Relaxed surfaces of Ta19Nb4Pb2 (P4/mmm)

Miller indices refer to the conventional cell with roughly a = 3.3 Å, c = 42.9 Å. A slab's termination, or an adsorbate's site, needn't be the most stable one. Unless it was free, the lattice is the bulk crystal's, which may come from another functional.

A (001) slab (4 Nb, 2 Pb and 19 Ta atoms), relaxed in r2SCAN:
25
Lattice="3.3166 0 0 0 3.3166 0 0 0 54.9157" pbc="T T F"
Pb 0 0 7.39
Nb 1.658 1.658 9.453
Ta 0 0 10.972
Ta 1.658 1.658 12.599
Ta 0 0 14.287
Ta 1.658 1.658 15.919
Ta 0 0 17.564
Ta 1.658 1.658 19.233
Nb 0 0 20.868
Ta 1.658 1.658 22.508
Ta 0 0 24.166
Ta 1.658 1.658 25.808
Ta 0 0 27.458
Ta 1.658 1.658 29.107
Ta 0 0 30.75
Ta 1.658 1.658 32.408
Nb 0 0 34.048
Ta 1.658 1.658 35.683
Ta 0 0 37.351
Ta 1.658 1.658 38.997
Ta 0 0 40.629
Ta 1.658 1.658 42.317
Ta 0 0 43.943
Nb 1.658 1.658 45.463
Pb 0 0 47.526

A (110) slab (20 Nb, 10 Pb and 95 Ta atoms), relaxed in r2SCAN:
125
Lattice="4.6903 0 0 0 43.1183 0 0 0 24.2807" pbc="T T F"
Pb 2.345 19.381 6.775
Pb 2.345 23.737 6.775
Nb 0 17.659 7.256
Nb 0 25.46 7.256
Nb 2.345 6.605 7.507
Ta 2.345 16.301 7.544
Ta 2.345 26.817 7.544
Nb 2.345 36.513 7.507
Ta 2.345 0 7.583
Ta 0 1.651 7.567
Ta 2.345 3.274 7.586
Ta 0 4.945 7.597
Ta 0 8.207 7.601
Ta 2.345 9.889 7.62
Ta 0 11.559 7.593
Ta 2.345 13.083 7.579
Ta 0 14.727 7.569
Ta 0 28.391 7.569
Ta 2.345 30.035 7.579
Ta 0 31.559 7.593
Ta 2.345 33.229 7.62
Ta 0 34.911 7.601
Ta 0 38.173 7.597
Ta 2.345 39.844 7.586
Ta 0 41.467 7.567
Pb 0 19.888 9.44
Pb 0 23.231 9.44
Nb 2.345 18.049 9.658
Nb 2.345 25.069 9.658
Ta 0 0 9.797
Ta 2.345 1.647 9.814
Ta 0 3.282 9.809
Ta 2.345 4.949 9.786
Nb 0 6.58 9.816
Ta 2.345 8.206 9.808
Ta 0 9.887 9.809
Ta 0 16.491 9.796
Ta 0 26.627 9.796
Ta 0 33.231 9.809
Ta 2.345 34.912 9.808
Nb 0 36.539 9.816
Ta 2.345 38.169 9.786
Ta 0 39.836 9.809
Ta 2.345 41.472 9.814
Ta 2.345 11.528 9.851
Ta 0 13.176 9.871
Ta 2.345 14.848 9.857
Ta 2.345 28.271 9.857
Ta 0 29.942 9.871
Ta 2.345 31.591 9.851
Ta 2.345 0 12.14
Ta 0 1.645 12.14
Ta 2.345 3.31 12.14
Ta 0 4.945 12.14
Nb 2.345 6.565 12.14
Ta 0 8.201 12.14
Ta 2.345 9.857 12.14
Ta 0 11.516 12.14
Ta 2.345 13.194 12.14
Ta 0 14.957 12.14
Ta 2.345 16.612 12.14
Nb 0 18.131 12.14
Pb 2.345 19.938 12.14
Pb 2.345 23.18 12.14
Nb 0 24.988 12.14
Ta 2.345 26.507 12.14
Ta 0 28.161 12.14
Ta 2.345 29.924 12.14
Ta 0 31.602 12.14
Ta 2.345 33.261 12.14
Ta 0 34.917 12.14
Nb 2.345 36.553 12.14
Ta 0 38.173 12.14
Ta 2.345 39.809 12.14
Ta 0 41.473 12.14
Ta 2.345 11.528 14.43
Ta 0 13.176 14.41
Ta 2.345 14.848 14.423
Ta 2.345 28.271 14.423
Ta 0 29.942 14.41
Ta 2.345 31.591 14.43
Ta 0 0 14.484
Ta 2.345 1.647 14.467
Ta 0 3.282 14.472
Ta 2.345 4.949 14.494
Nb 0 6.58 14.464
Ta 2.345 8.206 14.473
Ta 0 9.887 14.472
Ta 0 16.491 14.485
Ta 0 26.627 14.485
Ta 0 33.231 14.472
Ta 2.345 34.912 14.473
Nb 0 36.539 14.464
Ta 2.345 38.169 14.494
Ta 0 39.836 14.472
Ta 2.345 41.472 14.467
Nb 2.345 18.049 14.623
Nb 2.345 25.069 14.623
Pb 0 19.888 14.84
Pb 0 23.231 14.84
Ta 2.345 0 16.698
Ta 0 1.651 16.714
Ta 2.345 3.274 16.694
Ta 0 4.945 16.684
Ta 0 8.207 16.679
Ta 2.345 9.889 16.66
Ta 0 11.559 16.688
Ta 2.345 13.083 16.702
Ta 0 14.727 16.712
Ta 2.345 16.301 16.736
Ta 2.345 26.817 16.736
Ta 0 28.391 16.712
Ta 2.345 30.035 16.702
Ta 0 31.559 16.688
Ta 2.345 33.229 16.66
Ta 0 34.911 16.679
Ta 0 38.173 16.684
Ta 2.345 39.844 16.694
Ta 0 41.467 16.714
Nb 2.345 6.605 16.774
Nb 2.345 36.513 16.774
Nb 0 17.659 17.024
Nb 0 25.46 17.024
Pb 2.345 19.381 17.506
Pb 2.345 23.737 17.506

A (112) slab (20 Nb, 10 Pb and 95 Ta atoms), relaxed in r2SCAN with the first 55 atoms held:
125
Lattice="4.6903 0 0 0 43.3726 0 0 0 28.553" pbc="T T F"
Pb 0 19.383 11.777
Ta 0 40.972 11.767
Ta 2.345 42.612 11.945
Ta 0 0.879 12.123
Pb 0 22.468 12.113
Ta 2.345 2.512 12.301
Nb 2.345 24.453 12.329
Ta 0 4.161 12.48
Ta 0 25.983 12.495
Nb 2.345 5.79 12.658
Ta 2.345 27.582 12.669
Ta 0 7.416 12.835
Ta 0 29.267 12.852
Ta 2.345 9.073 13.015
Ta 2.345 30.891 13.029
Ta 0 10.707 13.192
Ta 0 32.525 13.207
Ta 2.345 12.33 13.369
Ta 2.345 34.182 13.387
Ta 0 14.015 13.552
Nb 0 35.807 13.564
Ta 2.345 15.614 13.726
Ta 2.345 37.436 13.741
Nb 0 17.144 13.893
Ta 0 39.085 13.92
Pb 2.345 19.13 14.109
Ta 2.345 40.719 14.098
Ta 0 42.358 14.276
Pb 2.345 22.214 14.444
Ta 2.345 0.625 14.455
Ta 0 2.259 14.633
Nb 0 24.199 14.66
Ta 2.345 3.908 14.812
Ta 2.345 25.729 14.827
Nb 0 5.537 14.989
Ta 0 27.329 15.001
Ta 2.345 7.162 15.166
Ta 2.345 29.013 15.184
Ta 0 8.819 15.346
Ta 0 30.637 15.36
Ta 2.345 10.453 15.524
Ta 2.345 32.271 15.538
Ta 0 12.077 15.701
Ta 0 33.928 15.718
Ta 2.345 13.762 15.884
Nb 2.345 35.554 15.895
Ta 0 15.361 16.058
Ta 0 37.182 16.072
Nb 2.345 16.891 16.224
Ta 2.345 38.832 16.252
Pb 0 18.876 16.44
Ta 0 40.465 16.43
Ta 2.345 42.105 16.608
Ta 0 0.372 16.786
Pb 0 21.961 16.776
Pb 0 23.913 6.692
Nb 2.345 25.435 7.491
Ta 0 26.739 7.93
Ta 2.345 28.303 8.11
Ta 0 29.926 8.292
Ta 2.345 31.423 8.476
Ta 0 33.064 8.697
Ta 2.345 34.716 8.872
Nb 0 36.312 8.959
Ta 2.345 37.945 9.224
Ta 0 39.592 9.388
Pb 2.345 23.111 9.496
Ta 2.345 41.214 9.547
Ta 0 42.853 9.733
Ta 2.345 1.121 9.905
Nb 0 24.786 9.873
Ta 0 2.742 10.099
Ta 2.345 26.319 10.162
Ta 2.345 4.399 10.284
Nb 0 6.05 10.386
Ta 0 27.932 10.39
Ta 2.345 7.641 10.637
Ta 2.345 29.567 10.575
Ta 0 31.18 10.74
Ta 0 9.32 10.819
Ta 2.345 32.797 10.892
Ta 2.345 10.966 10.971
Ta 0 12.531 11.139
Ta 0 34.458 11.078
Ta 2.345 14.252 11.318
Nb 2.345 36.071 11.259
Ta 0 37.692 11.412
Ta 0 15.774 11.48
Nb 2.345 17.246 11.558
Ta 2.345 39.347 11.605
Ta 2.345 1.997 16.948
Nb 2.345 24.097 16.995
Ta 0 3.652 17.141
Ta 0 25.57 17.073
Ta 2.345 27.092 17.235
Nb 2.345 5.273 17.294
Ta 0 28.813 17.414
Ta 0 6.886 17.475
Ta 2.345 30.377 17.582
Ta 2.345 8.547 17.661
Ta 0 32.024 17.734
Ta 0 10.163 17.813
Ta 2.345 33.703 17.916
Ta 2.345 11.777 17.978
Ta 0 13.411 18.163
Nb 0 35.294 18.167
Ta 2.345 36.945 18.269
Ta 2.345 15.025 18.391
Ta 0 38.602 18.454
Ta 2.345 40.223 18.648
Nb 0 16.557 18.68
Ta 0 41.864 18.82
Ta 2.345 0.129 19.006
Pb 2.345 18.233 19.056
Ta 0 1.752 19.165
Ta 2.345 3.399 19.329
Nb 0 5.032 19.594
Ta 2.345 6.628 19.681
Ta 0 8.28 19.856
Ta 2.345 9.921 20.077
Ta 0 11.418 20.26
Ta 2.345 13.04 20.443
Ta 0 14.605 20.623
Nb 2.345 15.908 21.062
Pb 0 17.431 21.861

A (111) slab (20 Nb, 10 Pb and 95 Ta atoms), relaxed in r2SCAN with the first 45 atoms held:
125
Lattice="4.6903 0 0 2.3452 43.182 0 0 0 26.44" pbc="T T F"
Ta 2.345 4.689 11.147
Nb 4.69 6.325 11.236
Ta 2.345 7.958 11.325
Ta 4.69 9.622 11.416
Ta 2.345 11.263 11.505
Ta 4.69 12.894 11.593
Ta 2.345 14.587 11.686
Ta 4.69 16.193 11.773
Nb 2.345 17.73 11.856
Pb 4.69 19.724 11.965
Pb 4.69 22.822 12.133
Nb 2.345 24.816 12.242
Ta 4.69 26.352 12.325
Ta 2.345 27.959 12.413
Ta 4.69 29.651 12.505
Ta 2.345 31.282 12.594
Ta 4.69 32.923 12.683
Ta 2.345 34.587 12.773
Nb 4.69 36.22 12.862
Ta 2.345 37.856 12.951
Ta 4.69 39.513 13.041
Ta 2.345 41.153 13.13
Ta 4.69 42.8 13.22
Ta 4.69 1.265 13.31
Ta 2.345 2.905 13.399
Ta 4.69 4.562 13.489
Nb 2.345 6.198 13.578
Ta 4.69 7.831 13.667
Ta 2.345 9.495 13.757
Ta 4.69 11.136 13.846
Ta 2.345 12.767 13.935
Ta 4.69 14.459 14.027
Ta 2.345 16.066 14.115
Nb 4.69 17.602 14.198
Pb 2.345 19.596 14.307
Pb 2.345 22.694 14.475
Nb 4.69 24.688 14.584
Ta 2.345 26.225 14.667
Ta 4.69 27.831 14.755
Ta 2.345 29.524 14.847
Ta 4.69 31.155 14.935
Ta 2.345 32.796 15.025
Ta 4.69 34.46 15.115
Nb 2.345 36.093 15.204
Ta 4.69 37.729 15.293
Pb 4.686 23.854 6.781
Nb 2.342 25.491 7.392
Ta 4.69 26.822 7.741
Ta 2.346 28.397 7.834
Ta 4.692 30.037 7.924
Ta 2.346 31.549 8.024
Ta 4.69 33.206 8.155
Ta 2.345 34.874 8.237
Nb 4.689 36.472 8.239
Ta 2.344 38.119 8.416
Ta 4.689 39.78 8.497
Ta 2.344 41.402 8.564
Ta 4.689 1.516 8.746
Ta 4.689 43.048 8.668
Ta 2.344 3.137 8.853
Ta 4.69 4.801 8.948
Nb 2.347 6.459 8.953
Ta 4.689 8.063 9.117
Ta 2.344 9.745 9.211
Pb 2.345 19.503 9.244
Ta 4.69 11.403 9.273
Ta 2.347 12.971 9.348
Ta 4.691 14.67 9.444
Ta 2.345 16.245 9.521
Nb 4.69 17.697 9.487
Pb 2.349 23.175 9.482
Nb 4.694 24.98 9.804
Ta 2.346 26.533 9.982
Ta 4.691 28.163 10.117
Ta 2.346 29.815 10.215
Ta 4.691 31.44 10.292
Ta 2.345 33.065 10.352
Ta 4.69 34.736 10.452
Nb 2.345 36.357 10.547
Ta 4.69 37.985 10.612
Ta 2.344 39.649 10.717
Ta 4.689 41.285 10.807
Ta 2.344 42.928 10.882
Ta 2.344 1.388 10.985
Ta 4.69 3.027 11.072
Ta 2.346 39.391 15.368
Ta 4.691 41.03 15.455
Ta 2.346 1.133 15.633
Ta 2.346 42.672 15.558
Ta 4.691 2.768 15.723
Ta 2.346 4.433 15.828
Nb 4.691 6.061 15.893
Ta 2.346 7.682 15.988
Ta 4.691 9.353 16.088
Ta 2.345 10.978 16.148
Ta 4.689 12.603 16.225
Ta 2.344 14.255 16.323
Ta 4.69 15.885 16.458
Nb 2.342 17.438 16.636
Ta 4.691 26.173 16.919
Pb 4.686 19.242 16.958
Nb 2.345 24.721 16.953
Ta 2.345 27.748 16.996
Ta 4.689 29.446 17.092
Pb 4.691 22.915 17.196
Ta 2.345 31.015 17.167
Ta 4.692 32.673 17.229
Ta 2.346 34.355 17.323
Nb 4.689 35.959 17.487
Ta 2.346 37.617 17.492
Ta 4.691 39.281 17.587
Ta 2.346 40.902 17.694
Ta 4.692 42.552 17.772
Ta 4.691 1.016 17.876
Ta 2.346 2.638 17.943
Ta 4.691 4.298 18.024
Nb 2.346 5.946 18.201
Ta 4.69 7.544 18.203
Ta 2.345 9.212 18.285
Ta 4.69 10.869 18.416
Ta 2.343 12.381 18.516
Ta 4.689 14.021 18.606
Ta 2.346 15.595 18.699
Nb 4.693 16.927 19.048
Pb 2.349 18.564 19.659

A (113) slab (20 Nb, 10 Pb and 95 Ta atoms), relaxed in r2SCAN with the first 79 atoms held:
125
Lattice="4.6903 0 0 2.3452 43.6885 0 0 0 30.6023" pbc="T T F"
Nb 2.345 5.371 11.733
Ta 4.69 34.06 11.662
Nb 2.345 35.674 11.925
Ta 4.69 6.985 11.997
Pb 4.69 22.054 12.079
Ta 4.69 37.291 12.189
Ta 2.345 8.629 12.265
Nb 2.345 24.024 12.401
Ta 4.69 10.252 12.53
Ta 2.345 38.929 12.456
Ta 4.69 25.543 12.649
Ta 4.69 40.55 12.721
Ta 2.345 11.864 12.793
Ta 2.345 27.131 12.908
Ta 2.345 42.178 12.987
Ta 4.69 13.536 13.066
Ta 4.69 28.804 13.181
Ta 2.345 0.117 13.252
Ta 2.345 15.124 13.325
Ta 2.345 30.416 13.444
Ta 4.69 1.739 13.517
Nb 4.69 16.643 13.572
Ta 4.69 32.038 13.708
Ta 2.345 3.376 13.784
Pb 2.345 18.614 13.894
Nb 4.69 4.993 14.048
Ta 2.345 33.683 13.977
Nb 4.69 35.296 14.24
Ta 2.345 6.607 14.311
Pb 2.345 21.676 14.394
Ta 2.345 36.914 14.504
Ta 4.69 8.252 14.579
Nb 4.69 23.647 14.715
Ta 2.345 9.874 14.844
Ta 4.69 38.551 14.771
Ta 2.345 25.166 14.963
Ta 2.345 40.172 15.036
Ta 4.69 11.486 15.107
Ta 4.69 26.753 15.222
Ta 4.69 41.8 15.301
Ta 2.345 13.159 15.38
Ta 2.345 28.426 15.495
Ta 4.69 14.746 15.639
Ta 2.345 43.428 15.567
Ta 2.345 1.361 15.831
Ta 4.69 30.038 15.758
Nb 2.345 16.265 15.887
Ta 2.345 31.66 16.023
Ta 4.69 2.998 16.098
Pb 4.69 18.236 16.209
Ta 4.69 33.305 16.291
Nb 2.345 4.615 16.362
Ta 4.69 6.229 16.626
Nb 2.345 34.919 16.555
Pb 4.69 21.298 16.708
Ta 4.69 36.536 16.818
Ta 2.345 7.874 16.894
Nb 2.345 23.269 17.03
Ta 2.345 38.173 17.086
Ta 4.69 9.496 17.159
Ta 4.69 24.788 17.278
Ta 2.345 11.108 17.422
Ta 4.69 39.795 17.35
Ta 2.345 26.376 17.537
Ta 2.345 41.423 17.616
Ta 4.69 12.781 17.695
Ta 4.69 28.048 17.81
Ta 4.69 43.05 17.881
Ta 2.345 14.369 17.954
Ta 4.69 0.983 18.146
Ta 2.345 29.66 18.073
Nb 4.69 15.888 18.202
Ta 4.69 31.282 18.337
Ta 2.345 2.621 18.413
Pb 2.345 17.858 18.523
Ta 2.345 32.927 18.606
Nb 4.69 4.238 18.677
Ta 2.345 5.852 18.94
Nb 4.69 34.541 18.869
Pb 4.69 23.79 6.736
Nb 2.345 25.275 7.611
Ta 4.69 26.548 8.125
Ta 2.345 28.102 8.384
Ta 4.69 29.702 8.652
Ta 2.345 31.185 8.914
Ta 4.69 32.806 9.214
Pb 2.345 22.866 9.497
Ta 2.345 34.448 9.48
Nb 4.69 36.041 9.663
Nb 4.69 24.51 9.949
Ta 2.345 37.659 10.008
Ta 2.345 26.012 10.333
Ta 4.69 39.299 10.272
Ta 2.345 40.913 10.516
Ta 4.69 27.604 10.652
Ta 4.69 42.538 10.788
Ta 2.345 29.221 10.92
Ta 4.69 0.475 11.047
Ta 4.69 30.823 11.168
Ta 2.345 2.085 11.326
Ta 2.345 32.427 11.402
Ta 4.69 3.736 11.598
Ta 2.345 36.176 19.004
Ta 4.69 7.485 19.2
Ta 4.69 37.827 19.276
Ta 2.345 9.089 19.434
Ta 2.345 39.437 19.556
Ta 4.69 10.691 19.683
Ta 4.69 41.063 19.814
Ta 2.345 12.307 19.95
Ta 2.345 42.688 20.087
Ta 2.345 0.613 20.33
Ta 4.69 13.9 20.27
Ta 4.69 2.253 20.594
Nb 2.345 15.402 20.653
Nb 2.345 3.871 20.94
Ta 4.69 5.464 21.122
Pb 4.69 17.046 21.106
Ta 2.345 7.106 21.388
Ta 4.69 8.727 21.688
Ta 2.345 10.209 21.95
Ta 4.69 11.81 22.219
Ta 2.345 13.364 22.478
Nb 4.69 14.637 22.992
Pb 2.345 16.122 23.866

A (100) slab (16 Nb, 8 Pb and 76 Ta atoms), relaxed in r2SCAN with the first 50 atoms held:
100
Lattice="3.3166 0 0 0 43.1183 0 0 0 26.508" pbc="T T F"
Ta 0 0 10.767
Ta 0 3.292 10.767
Nb 0 6.59 10.767
Ta 0 9.892 10.767
Ta 0 13.168 10.767
Ta 0 16.472 10.767
Pb 0 20.008 10.767
Pb 0 23.11 10.767
Ta 0 26.646 10.767
Ta 0 29.95 10.767
Ta 0 33.227 10.767
Nb 0 36.529 10.767
Ta 0 39.826 10.767
Ta 1.658 1.649 12.425
Ta 1.658 4.951 12.425
Ta 1.658 8.225 12.425
Ta 1.658 11.535 12.425
Ta 1.658 14.863 12.425
Nb 1.658 18.011 12.425
Nb 1.658 25.107 12.425
Ta 1.658 28.255 12.425
Ta 1.658 31.583 12.425
Ta 1.658 34.893 12.425
Ta 1.658 38.167 12.425
Ta 1.658 41.469 12.425
Ta 0 0 14.083
Ta 0 3.292 14.083
Nb 0 6.59 14.083
Ta 0 9.892 14.083
Ta 0 13.168 14.083
Ta 0 16.472 14.083
Pb 0 20.008 14.083
Pb 0 23.11 14.083
Ta 0 26.646 14.083
Ta 0 29.95 14.083
Ta 0 33.227 14.083
Nb 0 36.529 14.083
Ta 0 39.826 14.083
Ta 1.658 1.649 15.741
Ta 1.658 4.951 15.741
Ta 1.658 8.225 15.741
Ta 1.658 11.535 15.741
Ta 1.658 14.863 15.741
Nb 1.658 18.011 15.741
Nb 1.658 25.107 15.741
Ta 1.658 28.255 15.741
Ta 1.658 31.583 15.741
Ta 1.658 34.893 15.741
Ta 1.658 38.167 15.741
Ta 1.658 41.469 15.741
Pb 0 19.874 7.222
Pb 0 23.244 7.222
Nb 0 6.588 7.624
Nb 0 36.53 7.624
Ta 0 0 7.674
Ta 0 3.292 7.684
Ta 0 9.891 7.683
Ta 0 13.138 7.667
Ta 0 16.414 7.674
Ta 0 26.704 7.674
Ta 0 29.98 7.667
Ta 0 33.227 7.683
Ta 0 39.826 7.684
Nb 1.658 18.04 9.004
Nb 1.658 25.078 9.004
Ta 1.658 1.648 9.107
Ta 1.658 4.957 9.104
Ta 1.658 8.221 9.105
Ta 1.658 11.531 9.116
Ta 1.658 14.825 9.122
Ta 1.658 28.293 9.122
Ta 1.658 31.587 9.116
Ta 1.658 34.897 9.105
Ta 1.658 38.162 9.104
Ta 1.658 41.47 9.107
Ta 0 0 17.4
Ta 0 3.286 17.397
Nb 0 6.591 17.422
Ta 0 9.898 17.401
Ta 0 13.164 17.392
Ta 0 16.371 17.398
Ta 0 26.747 17.398
Ta 0 29.954 17.392
Ta 0 33.221 17.401
Nb 0 36.527 17.422
Ta 0 39.832 17.397
Pb 0 19.546 17.93
Pb 0 23.572 17.93
Ta 1.658 1.641 18.836
Ta 1.658 4.94 18.818
Ta 1.658 8.235 18.821
Ta 1.658 11.538 18.844
Ta 1.658 31.581 18.844
Ta 1.658 34.883 18.821
Ta 1.658 38.178 18.818
Ta 1.658 41.477 18.836
Ta 1.658 14.72 18.999
Ta 1.658 28.399 18.999
Nb 1.658 17.369 19.276
Nb 1.658 25.749 19.276

A (102) slab (16 Nb, 8 Pb and 76 Ta atoms), relaxed in r2SCAN with the first 37 atoms held:
100
Lattice="3.3166 0 0 0 43.6255 0 0 0 27.8963" pbc="T T F"
Ta 0 39.363 11.616
Ta 1.658 7.373 11.728
Pb 0 19.271 11.88
Ta 1.658 30.964 12.001
Ta 0 42.617 12.116
Ta 1.658 10.645 12.231
Pb 0 22.337 12.352
Ta 1.658 34.236 12.505
Ta 0 2.245 12.617
Ta 1.658 13.934 12.737
Ta 0 25.832 12.89
Ta 1.658 37.471 13.002
Nb 0 5.505 13.118
Nb 1.658 17.045 13.216
Ta 0 29.097 13.392
Ta 1.658 40.735 13.504
Ta 0 8.768 13.62
Ta 0 32.336 13.89
Ta 1.658 0.369 14.006
Ta 0 12.007 14.118
Nb 1.658 24.059 14.295
Nb 0 35.6 14.392
Ta 1.658 3.633 14.508
Ta 0 15.272 14.621
Ta 1.658 27.17 14.773
Ta 0 38.859 14.894
Ta 1.658 6.869 15.006
Pb 0 18.767 15.158
Ta 1.658 30.46 15.279
Ta 0 42.113 15.394
Ta 1.658 10.14 15.509
Pb 0 21.833 15.63
Ta 1.658 33.731 15.783
Ta 0 1.741 15.895
Ta 1.658 13.43 16.015
Ta 0 25.328 16.168
Ta 1.658 36.967 16.28
Nb 1.658 25.735 7.627
Ta 1.658 1.421 7.675
Ta 0 13.07 7.826
Nb 0 36.697 8.024
Ta 1.658 4.598 8.193
Ta 0 16.214 8.273
Ta 1.658 28.311 8.338
Pb 0 19.803 8.423
Pb 0 23.36 8.509
Ta 0 39.891 8.564
Ta 1.658 7.91 8.698
Ta 0 43.137 8.796
Ta 1.658 11.176 8.934
Ta 1.658 31.511 8.945
Ta 1.658 34.798 9.198
Ta 0 2.712 9.365
Ta 1.658 14.386 9.52
Ta 0 26.424 9.644
Ta 1.658 37.956 9.748
Nb 0 6.019 9.817
Nb 1.658 17.622 9.817
Ta 0 29.632 10.129
Ta 1.658 41.257 10.215
Ta 0 9.294 10.348
Ta 0 32.873 10.597
Ta 1.658 0.849 10.697
Ta 0 12.502 10.831
Nb 1.658 24.486 10.9
Nb 0 36.101 11.087
Ta 1.658 4.143 11.217
Ta 0 15.795 11.345
Ta 1.658 27.713 11.525
Nb 0 4.991 16.419
Nb 1.658 16.595 16.609
Ta 0 28.587 16.682
Ta 1.658 40.25 16.806
Ta 0 8.274 16.931
Ta 0 31.849 17.179
Ta 1.658 43.463 17.292
Ta 0 11.477 17.405
Nb 1.658 23.491 17.686
Nb 0 35.079 17.707
Ta 1.658 3.117 17.798
Ta 0 14.659 17.882
Ta 1.658 26.701 18.052
Ta 0 38.383 18.13
Ta 1.658 6.383 18.264
Ta 1.658 29.996 18.521
Ta 0 41.575 18.704
Ta 1.658 9.606 18.832
Ta 0 1.212 18.94
Pb 0 17.735 18.99
Pb 0 21.313 19.08
Ta 1.658 33.195 19.079
Ta 1.658 12.728 19.212
Ta 0 24.904 19.241
Ta 1.658 36.468 19.314
Nb 0 4.491 19.507
Ta 0 28.166 19.736
Ta 1.658 39.663 19.823
Ta 0 7.687 19.937
Nb 1.658 15.352 19.873
Ta 0 31.292 20.211
